Relaxed structures from a DFT study of interstitial Li at the triple Shockley stacking fault (5,3) on (0001) in SiC (P63mc); 4H polytype

They can include metastable forms, forms that only their symmetry keeps from distorting, and reference structures, such as a clean host or a free molecule. Many lattices were held, and may come from another functional. Learned potentials proposed many of the starting structures, and made any amorphous part.

A periodic cell with the fault and a point defect at one site (144 C, 1 Li and 144 Si atoms, charge +1), relaxed in r2SCAN:
289
Lattice="9.2277 -5.3276 0 0 10.6552 0 -1.538 -0.8879 30.1988" pbc="T T T"
Si 4.618 -2.666 0.009
Si 7.694 -2.666 0.009
Si 0.004 -0.002 0.009
Si 3.08 -0.002 0.008
Si 6.156 -0.003 0.009
Si 1.542 2.661 0.009
Si 4.618 2.661 0.008
Si 7.694 2.661 0.009
Si 0.004 5.325 0.009
Si 3.08 5.325 0.009
Si 6.156 5.325 0.008
Si 1.542 7.989 0.008
C 4.618 -2.665 1.9
C 7.694 -2.665 1.9
C 0.004 -0.002 1.9
C 3.08 -0.002 1.9
C 6.156 -0.002 1.9
C 1.542 2.662 1.9
C 4.618 2.662 1.899
C 7.694 2.662 1.9
C 0.004 5.326 1.9
C 3.08 5.326 1.9
C 6.156 5.326 1.9
C 1.542 7.99 1.9
Si 6.156 -3.553 2.522
Si 1.542 -0.89 2.522
Si 4.618 -0.89 2.522
Si 7.694 -0.89 2.522
Si 0.004 1.774 2.522
Si 3.08 1.774 2.522
Si 6.156 1.774 2.522
Si 1.542 4.438 2.522
Si 4.618 4.438 2.522
Si 7.694 4.438 2.522
Si 0.004 7.102 2.522
Si 3.08 7.102 2.522
C 6.156 -3.553 4.409
C 1.542 -0.889 4.409
C 4.618 -0.889 4.409
C 7.694 -0.889 4.409
C 0.004 1.775 4.409
C 3.08 1.774 4.409
C 6.156 1.774 4.409
C 1.542 4.438 4.409
C 4.618 4.438 4.409
C 7.694 4.438 4.409
C 0.004 7.102 4.409
C 3.08 7.102 4.409
Si 7.694 -4.441 5.036
Si 3.08 -1.777 5.036
Si 6.156 -1.777 5.036
Si 1.542 0.886 5.036
Si 4.618 0.886 5.036
Si 7.694 0.887 5.036
Si 0.004 3.55 5.037
Si 3.08 3.55 5.036
Si 6.156 3.55 5.037
Si 1.542 6.214 5.036
Si 4.618 6.214 5.036
Si 0.004 8.878 5.036
C 7.693 -4.441 6.931
C 3.079 -1.777 6.932
C 6.155 -1.777 6.932
C 1.541 0.886 6.932
C 4.617 0.886 6.932
C 7.693 0.886 6.931
C 0.003 3.55 6.932
C 3.079 3.55 6.932
C 6.155 3.55 6.932
C 1.541 6.214 6.932
C 4.617 6.214 6.931
C 0.003 8.878 6.931
Si 6.155 -3.553 7.549
Si 4.617 -0.889 7.55
Si 7.693 -0.89 7.55
Si 6.155 1.774 7.55
Si 1.541 4.438 7.55
Si 4.617 4.438 7.55
Si 7.693 4.438 7.55
Si 0.003 7.102 7.549
Si 3.079 7.102 7.55
Si 1.541 -0.889 7.55
Si 0.003 1.774 7.55
Si 3.079 1.774 7.55
C 6.154 -3.554 9.441
C 1.54 -0.889 9.443
C 4.616 -0.889 9.442
C 7.693 -0.889 9.441
C 0.002 1.775 9.443
C 3.078 1.775 9.443
C 6.154 1.774 9.441
C 1.54 4.439 9.442
C 4.615 4.438 9.441
C 7.692 4.438 9.442
C 0.002 7.103 9.441
C 3.078 7.103 9.441
Si 4.617 -2.666 10.06
Si 7.691 -2.665 10.06
Si 0.002 -0.002 10.06
Si 3.078 -0.002 10.06
Si 6.155 -0.002 10.06
Si 1.54 2.663 10.06
Si 4.617 2.663 10.06
Si 7.691 2.662 10.06
Si 0.002 5.328 10.06
Si 3.078 5.328 10.06
Si 6.153 5.326 10.06
Si 1.54 7.989 10.06
C 4.619 -2.666 11.953
C 7.692 -2.665 11.955
C 0.001 -0.002 11.958
C 3.079 -0.002 11.958
C 6.157 -0.003 11.953
C 1.54 2.664 11.958
C 4.617 2.663 11.955
C 7.689 2.661 11.954
C 0.003 5.329 11.953
C 3.078 5.329 11.954
C 6.151 5.325 11.954
C 1.54 7.989 11.955
Si 7.685 -4.443 12.567
Si 3.082 -1.782 12.567
Si 6.154 -1.777 12.576
Si 1.54 0.886 12.566
Si 4.623 0.885 12.567
Si 7.692 0.886 12.576
Si 0 3.557 12.567
Si 3.08 3.557 12.567
Si 6.154 3.55 12.576
Si 1.54 6.214 12.576
Si 4.616 6.214 12.575
Si -0.002 8.873 12.567
C 7.675 -4.444 14.463
C 3.09 -1.791 14.462
C 6.153 -1.777 14.472
C 1.54 0.886 14.467
C 4.634 0.883 14.463
C 7.692 0.886 14.47
C -0.003 3.567 14.463
C 3.085 3.566 14.463
C 6.156 3.551 14.472
C 1.54 6.213 14.472
C 4.616 6.214 14.47
C -0.009 8.864 14.462
Si 1.541 -0.959 15.048
Si -0.058 1.809 15.049
Si 3.138 1.808 15.049
Si 6.143 -3.551 15.098
Si 4.62 -0.891 15.097
Si 7.685 -0.881 15.098
Si 6.165 1.777 15.098
Si 1.541 4.442 15.097
Si 4.624 4.446 15.098
Si 7.689 4.436 15.097
Si -0.001 7.091 15.098
Si 3.082 7.091 15.098
Li 1.537 0.885 16.357
C 6.157 -3.558 16.987
C 1.54 -0.895 16.991
C 4.634 -0.9 16.988
C 7.698 -0.89 16.987
C -0.002 1.777 16.991
C 3.082 1.776 16.991
C 6.152 1.769 16.987
C 4.611 4.437 16.987
C 7.675 4.428 16.988
C 1.541 4.457 16.989
C 0 7.106 16.987
C 3.081 7.106 16.987
Si 4.623 -2.674 17.628
Si 7.684 -2.661 17.628
Si 6.165 -0.004 17.628
Si 4.624 2.666 17.628
Si 7.686 2.653 17.628
Si -0.001 5.335 17.628
Si 3.083 5.335 17.628
Si 6.144 5.324 17.628
Si 1.541 7.98 17.628
Si -0.057 -0.037 17.676
Si 3.138 -0.036 17.675
Si 1.541 2.73 17.675
C 4.619 -2.667 19.517
C 7.694 -2.667 19.515
C -0.003 -0.006 19.537
C 3.085 -0.006 19.536
C 6.157 -0.004 19.517
C 1.541 2.668 19.536
C 4.616 2.661 19.514
C 7.691 2.661 19.517
C 0.004 5.327 19.517
C 3.079 5.327 19.517
C 6.154 5.324 19.517
C 1.541 7.99 19.515
Si 6.155 -3.556 20.15
Si 7.695 -0.89 20.15
Si 6.155 1.772 20.15
Si 4.616 4.438 20.15
Si 0.002 7.102 20.15
Si 3.081 7.102 20.15
Si 1.541 -0.897 20.158
Si 4.628 -0.896 20.16
Si -0.002 1.776 20.158
Si 3.085 1.776 20.158
Si 1.542 4.449 20.161
Si 7.683 4.431 20.161
C 6.156 -3.555 22.03
C 1.541 -0.892 22.033
C 4.62 -0.893 22.035
C 7.694 -0.892 22.03
C 0.003 1.773 22.033
C 3.08 1.773 22.033
C 6.154 1.772 22.03
C 1.541 4.439 22.035
C 4.616 4.436 22.03
C 7.69 4.435 22.036
C 0.003 7.101 22.03
C 3.079 7.101 22.03
Si 7.692 -4.443 22.665
Si 3.08 -1.78 22.665
Si 6.158 -1.78 22.665
Si 1.541 0.885 22.665
Si 4.619 0.884 22.665
Si 7.693 0.885 22.662
Si 0.003 3.55 22.665
Si 3.08 3.55 22.665
Si 6.153 3.547 22.665
Si 1.541 6.215 22.665
Si 4.617 6.212 22.662
Si 0.002 8.875 22.665
C 7.693 -4.443 24.544
C 3.08 -1.779 24.544
C 6.156 -1.78 24.544
C 1.541 0.885 24.544
C 4.617 0.884 24.544
C 7.693 0.885 24.542
C 0.003 3.549 24.544
C 3.079 3.548 24.544
C 6.154 3.548 24.544
C 1.541 6.213 24.544
C 4.617 6.212 24.542
C 0.003 8.876 24.544
Si 4.618 -2.667 25.179
Si 7.694 -2.667 25.18
Si 0.003 -0.003 25.179
Si 3.08 -0.003 25.179
Si 6.156 -0.004 25.179
Si 1.541 2.661 25.179
Si 4.617 2.66 25.18
Si 7.693 2.66 25.179
Si 0.004 5.325 25.179
Si 3.079 5.325 25.179
Si 6.155 5.324 25.179
Si 1.542 7.988 25.18
C 4.618 -2.667 27.066
C 7.694 -2.667 27.067
C 0.004 -0.003 27.066
C 3.08 -0.003 27.066
C 6.156 -0.003 27.066
C 1.542 2.661 27.066
C 4.618 2.661 27.067
C 7.694 2.661 27.066
C 0.004 5.325 27.066
C 3.08 5.325 27.066
C 6.156 5.324 27.066
C 1.542 7.989 27.067
Si 7.694 -4.443 27.693
Si 3.08 -1.779 27.693
Si 6.156 -1.779 27.693
Si 1.542 0.885 27.693
Si 4.618 0.885 27.693
Si 7.694 0.885 27.693
Si 0.004 3.549 27.693
Si 3.08 3.549 27.693
Si 6.156 3.549 27.693
Si 1.542 6.213 27.693
Si 4.618 6.212 27.693
Si 0.004 8.876 27.693
C 7.694 -4.442 29.576
C 3.08 -1.778 29.576
C 6.156 -1.778 29.576
C 1.542 0.885 29.576
C 4.618 0.885 29.576
C 7.694 0.885 29.576
C 0.004 3.549 29.576
C 3.08 3.549 29.576
C 6.156 3.549 29.576
C 1.542 6.213 29.576
C 4.618 6.213 29.576
C 0.004 8.877 29.576

A periodic cell with the fault and a point defect at one site (144 C, 1 Li and 144 Si atoms, charge +1), relaxed in r2SCAN:
289
Lattice="9.2277 -5.3276 0 0 10.6552 0 -1.538 -0.8879 30.1988" pbc="T T T"
Si 7.689 -2.662 0.012
Si 6.169 0 0.009
Si 9.222 0.015 0.009
Si 4.617 2.666 0.012
Si 7.683 2.652 0.009
Si 3.084 5.343 0.009
Si 6.138 5.327 0.009
Si 1.539 7.99 0.012
Si 4.624 7.979 0.009
Li 1.545 0.892 1.11
C 4.612 -2.662 1.902
C 7.677 -2.654 1.905
C 0 0 1.897
C 3.082 -0.001 1.897
C 6.151 0.004 1.902
C 1.54 2.669 1.897
C 4.631 2.674 1.906
C 7.696 2.666 1.902
C 0.001 5.325 1.902
C 3.079 5.325 1.902
C 6.157 5.332 1.902
C 1.54 7.975 1.905
Si 6.145 -3.55 2.537
Si 4.621 -0.89 2.538
Si 7.687 -0.88 2.537
Si 6.162 1.778 2.537
Si 1.54 4.447 2.538
Si 4.62 4.447 2.537
Si 7.687 4.438 2.537
Si -0.002 7.097 2.537
Si 3.081 7.097 2.537
Si 1.54 -0.942 2.572
Si -0.046 1.805 2.572
Si 3.126 1.805 2.573
C 6.151 -3.551 4.418
C 1.539 -0.891 4.43
C 4.614 -0.887 4.417
C 7.69 -0.886 4.418
C -0.003 1.779 4.43
C 3.081 1.779 4.431
C 6.154 1.777 4.418
C 1.539 4.439 4.417
C 4.616 4.442 4.418
C 7.692 4.441 4.417
C 0 7.103 4.418
C 3.077 7.103 4.418
Si 7.684 -4.441 5.063
Si 3.082 -1.78 5.063
Si 6.153 -1.776 5.057
Si 1.539 0.888 5.06
Si 4.622 0.886 5.063
Si 7.691 0.888 5.059
Si -0.001 3.559 5.063
Si 3.078 3.559 5.063
Si 6.152 3.552 5.057
Si 1.539 6.216 5.057
Si 4.615 6.216 5.059
Si -0.004 8.875 5.063
C 7.688 -4.44 6.946
C 3.077 -1.776 6.946
C 6.152 -1.776 6.943
C 1.538 0.888 6.943
C 4.615 0.887 6.946
C 7.69 0.888 6.944
C 0 3.553 6.946
C 3.076 3.553 6.946
C 6.152 3.552 6.943
C 1.538 6.216 6.943
C 4.614 6.216 6.944
C -0.001 8.879 6.946
Si 6.15 -3.551 7.576
Si 1.538 -0.889 7.575
Si 4.615 -0.889 7.577
Si 7.689 -0.887 7.576
Si -0.001 1.776 7.575
Si 3.076 1.776 7.575
Si 6.153 1.776 7.576
Si 1.538 4.441 7.577
Si 4.614 4.44 7.576
Si 7.688 4.439 7.577
Si 0 7.102 7.576
Si 3.076 7.102 7.576
C 6.151 -3.552 9.456
C 1.537 -0.888 9.455
C 4.613 -0.888 9.456
C 7.689 -0.888 9.456
C -0.001 1.775 9.455
C 3.075 1.776 9.455
C 6.151 1.776 9.456
C 1.537 4.44 9.456
C 4.613 4.439 9.456
C 7.689 4.439 9.456
C -0.001 7.103 9.456
C 3.075 7.103 9.456
Si 4.613 -2.664 10.087
Si 7.689 -2.664 10.087
Si -0.001 0 10.087
Si 3.075 0 10.087
Si 6.151 0 10.087
Si 1.537 2.664 10.087
Si 4.613 2.664 10.086
Si 7.689 2.663 10.087
Si -0.001 5.327 10.087
Si 3.075 5.327 10.087
Si 6.151 5.328 10.087
Si 1.537 7.991 10.087
C 4.614 -2.664 11.969
C 7.69 -2.664 11.969
C 0 0 11.969
C 3.076 0 11.969
C 6.152 0 11.969
C 1.538 2.664 11.969
C 4.614 2.664 11.969
C 7.69 2.664 11.969
C 0 5.328 11.969
C 3.076 5.328 11.969
C 6.152 5.328 11.969
C 1.538 7.992 11.969
Si 7.69 -4.44 12.598
Si 3.076 -1.776 12.598
Si 6.152 -1.776 12.598
Si 1.538 0.888 12.598
Si 4.614 0.888 12.598
Si 7.689 0.888 12.598
Si 0 3.552 12.598
Si 3.076 3.552 12.598
Si 6.152 3.552 12.598
Si 1.538 6.216 12.598
Si 4.614 6.216 12.598
Si 0 8.88 12.598
C 7.689 -4.44 14.482
C 3.076 -1.776 14.482
C 6.151 -1.776 14.482
C 1.538 0.888 14.482
C 4.614 0.888 14.482
C 7.689 0.888 14.482
C 0 3.552 14.482
C 3.076 3.552 14.482
C 6.151 3.552 14.482
C 1.538 6.216 14.482
C 4.614 6.216 14.482
C 0 8.88 14.482
Si 6.152 -3.552 15.108
Si 1.538 -0.888 15.108
Si 4.614 -0.888 15.108
Si 7.689 -0.888 15.108
Si 0 1.776 15.108
Si 3.076 1.776 15.108
Si 6.152 1.776 15.108
Si 1.538 4.44 15.108
Si 4.614 4.44 15.108
Si 7.689 4.44 15.108
Si 0 7.104 15.108
Si 3.076 7.104 15.108
C 6.152 -3.551 16.994
C 1.538 -0.887 16.994
C 4.614 -0.888 16.994
C 7.69 -0.888 16.994
C 0 1.776 16.994
C 3.076 1.776 16.994
C 6.152 1.776 16.994
C 1.538 4.44 16.994
C 4.614 4.44 16.994
C 7.69 4.44 16.994
C 0 7.104 16.994
C 3.076 7.104 16.994
Si 4.614 -2.663 17.623
Si 7.69 -2.663 17.623
Si 0 0 17.623
Si 3.076 0 17.623
Si 6.152 0 17.623
Si 1.538 2.664 17.623
Si 4.614 2.664 17.623
Si 7.69 2.664 17.623
Si 0 5.328 17.623
Si 3.076 5.328 17.623
Si 6.152 5.328 17.623
Si 1.538 7.992 17.623
C 4.614 -2.664 19.517
C 7.69 -2.664 19.517
C 0 0 19.517
C 3.076 0 19.517
C 6.152 0 19.517
C 1.538 2.664 19.517
C 4.613 2.664 19.517
C 7.689 2.664 19.517
C 0 5.328 19.517
C 3.076 5.328 19.517
C 6.152 5.328 19.517
C 1.538 7.992 19.517
Si 6.152 -3.552 20.137
Si 1.538 -0.888 20.138
Si 4.614 -0.888 20.137
Si 7.69 -0.888 20.137
Si 0 1.776 20.138
Si 3.076 1.776 20.137
Si 6.151 1.776 20.137
Si 1.538 4.44 20.137
Si 4.614 4.44 20.137
Si 7.689 4.44 20.138
Si 0 7.104 20.138
Si 3.076 7.104 20.137
C 6.152 -3.552 22.028
C 1.538 -0.888 22.029
C 4.614 -0.888 22.028
C 7.69 -0.888 22.028
C 0 1.776 22.029
C 3.075 1.776 22.028
C 6.151 1.776 22.028
C 1.537 4.44 22.028
C 4.613 4.439 22.028
C 7.689 4.44 22.029
C 0 7.104 22.028
C 3.076 7.103 22.028
Si 7.689 -4.44 22.648
Si 3.076 -1.776 22.648
Si 6.152 -1.776 22.648
Si 1.538 0.888 22.648
Si 4.613 0.887 22.648
Si 7.689 0.888 22.648
Si 0 3.552 22.648
Si 3.075 3.552 22.648
Si 6.151 3.551 22.649
Si 1.538 6.216 22.648
Si 4.614 6.215 22.648
Si 0 8.879 22.648
C 7.69 -4.44 24.541
C 3.076 -1.776 24.542
C 6.153 -1.776 24.54
C 1.538 0.888 24.541
C 4.613 0.887 24.54
C 7.689 0.889 24.54
C 0 3.553 24.542
C 3.075 3.552 24.54
C 6.151 3.551 24.542
C 1.539 6.216 24.54
C 4.614 6.214 24.54
C 0 8.879 24.541
Si 4.617 -2.666 25.161
Si 7.69 -2.664 25.164
Si 0 0 25.164
Si 3.076 0 25.164
Si 6.152 0 25.165
Si 1.538 2.664 25.164
Si 4.611 2.662 25.161
Si 7.69 2.664 25.164
Si 0 5.331 25.161
Si 3.076 5.328 25.165
Si 6.152 5.328 25.164
Si 1.538 7.991 25.164
C 4.622 -2.668 27.058
C 7.692 -2.663 27.065
C 0.001 0 27.064
C 3.076 -0.001 27.065
C 6.152 0 27.065
C 1.537 2.664 27.065
C 4.607 2.66 27.058
C 7.689 2.665 27.065
C 0.001 5.336 27.058
C 3.076 5.328 27.065
C 6.153 5.326 27.065
C 1.54 7.993 27.065
Si 7.692 -4.44 27.678
Si 3.088 -1.782 27.663
Si 6.155 -1.775 27.681
Si 1.537 0.888 27.678
Si 4.614 0.886 27.682
Si 7.689 0.89 27.681
Si 6.142 3.546 27.663
Si 0.001 3.565 27.663
Si 3.074 3.552 27.682
Si 1.54 6.218 27.681
Si 4.615 6.214 27.681
Si 0.001 8.881 27.678
C 7.698 -4.443 29.585
C 3.116 -1.798 29.555
C 6.161 -1.777 29.575
C 1.532 0.884 29.585
C 4.61 0.883 29.575
C 7.689 0.896 29.575
C 6.115 3.53 29.556
C 0.001 3.598 29.555
C 3.07 3.551 29.575
C 1.542 6.224 29.575
C 4.62 6.21 29.575
C 0.002 8.888 29.585
Si 1.617 -0.932 30.151
Si 0.001 1.866 30.151
Si 7.615 4.397 30.152

A periodic cell with the fault and a point defect at one site (144 C, 1 Li and 144 Si atoms, charge +1), relaxed in r2SCAN:
289
Lattice="9.2277 -5.3276 0 0 10.6552 0 -1.538 -0.8879 30.1988" pbc="T T T"
Si 4.615 -2.664 0.016
Si 7.691 -2.664 0.016
Si 0.001 0 0.016
Si 3.077 0 0.016
Si 6.153 0 0.016
Si 1.539 2.664 0.016
Si 4.615 2.664 0.016
Si 7.691 2.664 0.016
Si 0.002 5.327 0.016
Si 3.077 5.327 0.016
Si 6.153 5.327 0.016
Si 1.539 7.991 0.016
C 4.616 -2.664 1.905
C 7.692 -2.664 1.906
C 0.002 0 1.905
C 3.078 0 1.905
C 6.154 0 1.905
C 1.54 2.664 1.905
C 4.616 2.664 1.905
C 7.692 2.664 1.906
C 0.002 5.328 1.906
C 3.078 5.328 1.905
C 6.154 5.328 1.906
C 1.54 7.992 1.905
Si 6.154 -3.552 2.53
Si 1.54 -0.888 2.53
Si 4.616 -0.888 2.53
Si 7.692 -0.888 2.53
Si 0.002 1.776 2.53
Si 3.078 1.776 2.53
Si 6.154 1.776 2.53
Si 1.54 4.44 2.53
Si 4.616 4.44 2.53
Si 7.692 4.44 2.53
Si 0.002 7.104 2.53
Si 3.078 7.104 2.53
C 6.153 -3.552 4.415
C 1.539 -0.888 4.415
C 4.615 -0.888 4.416
C 7.691 -0.888 4.415
C 0.001 1.776 4.415
C 3.077 1.776 4.415
C 6.153 1.776 4.415
C 1.539 4.439 4.415
C 4.615 4.439 4.415
C 7.691 4.439 4.416
C 0.001 7.103 4.416
C 3.077 7.103 4.415
Si 7.691 -4.44 5.045
Si 3.077 -1.776 5.045
Si 6.153 -1.776 5.045
Si 1.539 0.888 5.045
Si 4.615 0.888 5.045
Si 7.691 0.888 5.045
Si 0.001 3.551 5.045
Si 3.077 3.551 5.045
Si 6.153 3.551 5.045
Si 1.539 6.215 5.045
Si 4.615 6.215 5.045
Si 0.001 8.879 5.045
C 7.69 -4.441 6.939
C 3.076 -1.777 6.939
C 6.152 -1.777 6.939
C 1.538 0.887 6.938
C 4.614 0.887 6.939
C 7.69 0.887 6.939
C 0 3.551 6.939
C 3.076 3.551 6.939
C 6.152 3.551 6.939
C 1.538 6.215 6.939
C 4.614 6.215 6.939
C 0 8.878 6.939
Si 6.152 -3.553 7.559
Si 1.538 -0.889 7.559
Si 4.614 -0.889 7.559
Si 7.69 -0.889 7.559
Si 0 1.775 7.559
Si 3.076 1.775 7.559
Si 6.152 1.775 7.559
Si 1.538 4.439 7.559
Si 4.614 4.439 7.559
Si 7.69 4.439 7.559
Si 0 7.103 7.559
Si 3.076 7.103 7.559
C 6.152 -3.553 9.45
C 1.538 -0.889 9.449
C 4.614 -0.889 9.45
C 7.69 -0.889 9.45
C 0 1.774 9.449
C 3.075 1.774 9.449
C 6.152 1.775 9.45
C 1.538 4.438 9.45
C 4.614 4.438 9.45
C 7.689 4.438 9.45
C 0 7.102 9.45
C 3.076 7.102 9.45
Si 4.614 -2.665 10.07
Si 7.69 -2.666 10.069
Si 0 -0.001 10.07
Si 3.076 -0.001 10.07
Si 6.152 -0.001 10.07
Si 1.538 2.663 10.07
Si 4.613 2.662 10.069
Si 7.69 2.662 10.071
Si 0 5.326 10.07
Si 3.076 5.326 10.07
Si 6.152 5.326 10.07
Si 1.538 7.991 10.069
C 4.614 -2.665 11.964
C 7.692 -2.666 11.961
C 0 -0.001 11.963
C 3.076 -0.001 11.963
C 6.152 -0.001 11.964
C 1.538 2.662 11.963
C 4.612 2.662 11.961
C 7.69 2.662 11.964
C 0 5.327 11.964
C 3.076 5.327 11.964
C 6.152 5.326 11.964
C 1.538 7.992 11.962
Si 7.69 -4.441 12.581
Si 3.076 -1.777 12.581
Si 6.155 -1.779 12.579
Si 1.538 0.887 12.581
Si 4.614 0.887 12.581
Si 7.69 0.887 12.584
Si 6.149 3.549 12.579
Si 0 3.55 12.581
Si 3.076 3.55 12.581
Si 1.538 6.217 12.579
Si 4.614 6.214 12.583
Si 0 8.878 12.581
C 7.691 -4.443 14.478
C 3.077 -1.776 14.478
C 6.159 -1.781 14.472
C 1.538 0.887 14.478
C 4.613 0.885 14.478
C 7.69 0.887 14.479
C 6.145 3.546 14.472
C 0.002 3.551 14.478
C 3.075 3.551 14.478
C 1.538 6.223 14.472
C 4.614 6.214 14.479
C -0.001 8.879 14.478
Si 6.153 -3.555 15.097
Si 1.538 -0.888 15.094
Si 4.625 -0.895 15.079
Si 7.692 -0.889 15.097
Si 0.002 1.774 15.094
Si 3.075 1.774 15.094
Si 6.151 1.772 15.097
Si 4.612 4.439 15.097
Si 7.679 4.432 15.079
Si 1.538 4.451 15.079
Si -0.001 7.104 15.097
Si 3.078 7.104 15.097
C 6.157 -3.559 16.991
C 1.538 -0.881 17.001
C 4.653 -0.911 16.972
C 7.698 -0.891 16.991
C 0.008 1.77 17.001
C 3.069 1.771 17.001
C 6.147 1.768 16.991
C 4.606 4.437 16.991
C 7.651 4.415 16.972
C 1.538 4.483 16.972
C -0.002 7.11 16.991
C 3.079 7.11 16.991
Si 4.623 -2.678 17.624
Si 7.688 -2.664 17.627
Si -0.078 -0.046 17.567
Si 3.153 -0.045 17.568
Si 6.168 -0.002 17.624
Si 7.681 2.649 17.624
Si 4.616 2.664 17.626
Si 1.538 2.751 17.568
Si -0.007 5.34 17.624
Si 3.083 5.34 17.624
Si 6.136 5.325 17.624
Si 1.538 7.988 17.627
Li 1.533 0.884 18.726
C 4.61 -2.664 19.516
C 7.675 -2.656 19.52
C -0.005 -0.004 19.512
C 3.079 -0.003 19.512
C 6.149 0.002 19.516
C 1.538 2.666 19.512
C 4.629 2.671 19.52
C 7.694 2.663 19.516
C -0.001 5.322 19.516
C 3.077 5.322 19.516
C 6.155 5.329 19.516
C 1.538 7.973 19.52
Si 6.144 -3.552 20.152
Si 1.537 -0.945 20.188
Si 4.619 -0.892 20.152
Si 7.685 -0.882 20.152
Si -0.049 1.802 20.187
Si 3.124 1.802 20.187
Si 6.16 1.775 20.152
Si 1.538 4.444 20.152
Si 4.619 4.445 20.152
Si 7.684 4.435 20.153
Si -0.003 7.094 20.152
Si 3.079 7.095 20.152
C 6.15 -3.553 22.033
C 1.538 -0.894 22.046
C 4.612 -0.889 22.032
C 7.689 -0.888 22.033
C -0.004 1.777 22.046
C 3.079 1.776 22.046
C 6.153 1.774 22.033
C 1.538 4.437 22.032
C 4.615 4.439 22.033
C 7.691 4.439 22.033
C -0.001 7.101 22.033
C 3.076 7.101 22.033
Si 7.683 -4.443 22.673
Si 3.081 -1.782 22.673
Si 6.152 -1.777 22.667
Si 1.538 0.887 22.671
Si 4.621 0.884 22.673
Si 7.69 0.887 22.669
Si -0.002 3.557 22.673
Si 3.077 3.557 22.673
Si 6.151 3.55 22.667
Si 1.538 6.214 22.667
Si 4.614 6.214 22.669
Si -0.005 8.873 22.673
C 7.689 -4.441 24.549
C 3.077 -1.778 24.549
C 6.152 -1.777 24.547
C 1.538 0.887 24.547
C 4.615 0.886 24.549
C 7.69 0.887 24.548
C 0 3.552 24.549
C 3.076 3.552 24.549
C 6.152 3.551 24.547
C 1.538 6.214 24.547
C 4.614 6.214 24.548
C -0.001 8.877 24.549
Si 4.615 -2.666 25.186
Si 7.689 -2.665 25.185
Si 0 -0.002 25.186
Si 3.077 -0.002 25.185
Si 6.153 -0.002 25.186
Si 1.538 2.664 25.186
Si 4.615 2.663 25.185
Si 7.689 2.662 25.186
Si 0 5.328 25.186
Si 3.076 5.328 25.186
Si 6.151 5.326 25.186
Si 1.538 7.989 25.185
C 4.615 -2.665 27.072
C 7.691 -2.664 27.071
C 0.001 -0.001 27.071
C 3.077 -0.001 27.071
C 6.153 -0.001 27.072
C 1.539 2.663 27.071
C 4.615 2.663 27.071
C 7.691 2.663 27.072
C 0.001 5.327 27.072
C 3.077 5.327 27.071
C 6.153 5.327 27.072
C 1.539 7.991 27.071
Si 7.691 -4.44 27.7
Si 3.077 -1.777 27.7
Si 6.153 -1.777 27.7
Si 1.539 0.887 27.7
Si 4.615 0.887 27.7
Si 7.691 0.887 27.7
Si 0.001 3.551 27.7
Si 3.077 3.551 27.7
Si 6.153 3.551 27.7
Si 1.539 6.215 27.7
Si 4.615 6.215 27.7
Si 0.001 8.879 27.7
C 7.691 -4.44 29.581
C 3.077 -1.776 29.581
C 6.153 -1.776 29.581
C 1.539 0.888 29.581
C 4.615 0.888 29.581
C 7.691 0.888 29.581
C 0.001 3.551 29.581
C 3.077 3.552 29.581
C 6.153 3.551 29.581
C 1.539 6.215 29.581
C 4.615 6.215 29.581
C 0.001 8.879 29.581
